Relaxed structures: Ibam SiS2(010) on Pm-3m SrTiO3(100)

1 cell of SiS2(010) on 2 of SrTiO3(100), with [100] along [011]; the film is strained by −0.1% and −1.1% in the plane and +1.1% along its normal. The learned potential PET-MAD placed the film on the substrate, for up to three pairs of terminations. DFT then relaxed up to 6 Å on each side of the interface, with the rest of the substrate held and the rest of the film rigid, and the same atoms of each slab alone.

The interface (30 O, 16 S, 8 Si, 10 Sr and 10 Ti atoms), relaxed in r2SCAN+rVV10:
74
Lattice="3.902 3.902 0 -3.902 3.902 0 0 0 50.4" pbc="T T F"
O 0.046 1.98 6.546
O -1.913 3.937 6.54
O 1.989 3.937 6.54
O 0.046 5.881 6.546
Ti 1.89 1.905 6.634
Ti 1.89 5.806 6.634
Sr -0.035 3.886 8.374
Sr 3.867 3.886 8.374
O -1.932 1.957 8.474
O -1.932 5.859 8.474
Ti 1.908 1.948 10.442
O 0.022 1.952 10.424
O -1.923 3.902 10.425
O 1.979 3.902 10.425
Ti 1.908 5.85 10.442
O 0.022 5.854 10.424
Sr 0 0 12.364
O -1.951 1.951 12.364
O 1.951 1.951 12.364
Sr 0 3.902 12.364
Ti -1.951 1.951 14.315
O 0 1.951 14.315
Ti 1.951 1.951 14.315
O -1.951 3.902 14.315
O 1.951 3.902 14.315
O 0 5.853 14.315
Sr 0 0 16.266
O -1.951 1.951 16.266
O 1.951 1.951 16.266
Sr 0 3.902 16.266
Ti -1.951 1.951 18.217
O 0 1.951 18.217
Ti 1.951 1.951 18.217
O -1.951 3.902 18.217
O 1.951 3.902 18.217
O 0 5.853 18.217
Sr -0.001 3.904 20.12
Sr 3.9 3.902 20.12
O 1.948 5.849 20.156
O -1.946 5.856 20.156
O 0.001 1.951 22.106
O -1.951 3.901 22.107
O 1.952 3.901 22.122
O 0.001 5.852 22.124
Ti -1.954 1.955 22.165
Ti 1.946 1.952 22.165
Sr -0.003 0.004 23.857
Sr -0.005 3.903 23.857
O -1.935 1.961 24.071
O -1.962 5.84 24.071
S 0.139 4.019 27.104
S -0.12 7.662 27.105
Si 1.961 3.889 28.208
Si 0.009 5.84 28.209
S 1.805 5.685 29.34
S -1.787 5.995 29.34
S -0.142 3.733 31.878
S -3.739 4.04 31.879
Si 0.009 1.935 33.014
Si -1.94 3.888 33.013
S -1.789 2.091 34.147
S -2.098 5.683 34.151
S 0.163 4.04 36.681
S -0.142 7.635 36.68
Si 1.962 3.888 37.814
Si 0.009 5.837 37.816
S -1.789 5.993 38.949
S 1.804 5.683 38.953
S -0.151 3.724 41.556
S -3.735 4.043 41.557
Si 0.007 1.932 42.701
Si -1.943 3.883 42.7
S -1.778 2.099 43.855
S -2.114 5.665 43.861

The strained slab of Ibam SiS2(010) alone (16 S and 8 Si atoms), relaxed in r2SCAN+rVV10:
24
Lattice="3.902 3.902 0 -3.902 3.902 0 0 0 30.24" pbc="T T F"
S 0.174 4.043 6.679
S -0.162 7.61 6.671
Si 1.96 3.878 7.832
Si 0.01 5.829 7.833
S 1.803 5.671 8.975
S -1.781 5.989 8.978
S -0.14 3.729 11.586
S -3.737 4.036 11.587
Si 0.011 1.93 12.721
Si -1.938 3.883 12.72
S -1.787 2.086 13.855
S -2.095 5.678 13.859
S 0.165 4.036 16.388
S -0.14 7.631 16.387
Si 1.964 3.883 17.522
Si 0.011 5.832 17.523
S 1.807 5.678 18.66
S -1.787 5.988 18.656
S -0.149 3.719 21.263
S -3.732 4.038 21.264
Si 0.009 1.927 22.408
Si -1.941 3.878 22.407
S -1.776 2.094 23.562
S -2.112 5.66 23.569

The interface (30 O, 16 S, 8 Si, 10 Sr and 10 Ti atoms), relaxed in r2SCAN+rVV10:
74
Lattice="3.902 3.902 0 -3.902 3.902 0 0 0 50.4" pbc="T T F"
O 1.948 1.948 6.704
O 1.948 5.85 6.704
Sr -3.898 3.904 6.913
Sr 0.004 3.904 6.913
Ti -1.95 1.952 8.605
Ti 1.952 1.952 8.605
O -1.952 3.9 8.649
O 1.95 3.9 8.649
O -0.001 1.949 8.65
O -0.001 5.851 8.65
O 1.95 1.949 10.616
O 1.95 5.851 10.616
Sr -3.9 3.903 10.658
Sr 0.002 3.903 10.658
Ti -1.951 1.951 12.551
O 0 1.951 12.551
Ti 1.951 1.951 12.551
O -1.951 3.902 12.551
O 1.951 3.902 12.551
O 0 5.853 12.551
Sr 0 0 14.502
O -1.951 1.951 14.502
O 1.951 1.951 14.502
Sr 0 3.902 14.502
Ti -1.951 1.951 16.453
O 0 1.951 16.453
Ti 1.951 1.951 16.453
O -1.951 3.902 16.453
O 1.951 3.902 16.453
O 0 5.853 16.453
Sr 0 0 18.404
O -1.951 1.951 18.404
O 1.951 1.951 18.404
Sr 0 3.902 18.404
O 1.845 3.921 20.333
Ti -1.979 5.815 20.335
Ti 1.911 5.816 20.334
O 0.017 5.997 20.33
O 0.018 1.849 20.367
O -1.81 3.921 20.361
O 1.938 5.845 22.304
O -1.895 5.904 22.3
Sr -0.024 3.87 22.396
Sr 3.876 3.875 22.406
O 0.047 1.994 24.187
O -1.923 3.947 24.189
Ti -2.009 5.792 24.152
Ti 1.888 5.788 24.158
O 1.999 3.947 24.27
O 0.046 5.881 24.275
S 1.966 1.97 26.968
S -1.726 2.18 26.984
Si 0.122 2.076 28.043
Si -1.829 4.028 28.043
S 0.285 0.287 29.186
S -0.033 3.872 29.175
S 2.227 2.238 31.704
S 1.922 5.833 31.703
Si 2.072 4.035 32.838
Si 0.124 5.987 32.837
S 3.868 3.881 33.975
S 0.274 4.19 33.971
S 1.922 1.931 36.504
S -1.675 2.238 36.505
Si 0.124 2.086 37.639
Si -1.83 4.035 37.64
S 0.275 0.288 38.773
S -0.034 3.881 38.777
S 2.231 2.241 41.381
S 1.912 5.823 41.38
Si 2.071 4.032 42.525
Si 0.12 5.982 42.524
S 3.852 3.862 43.685
S 0.286 4.199 43.679
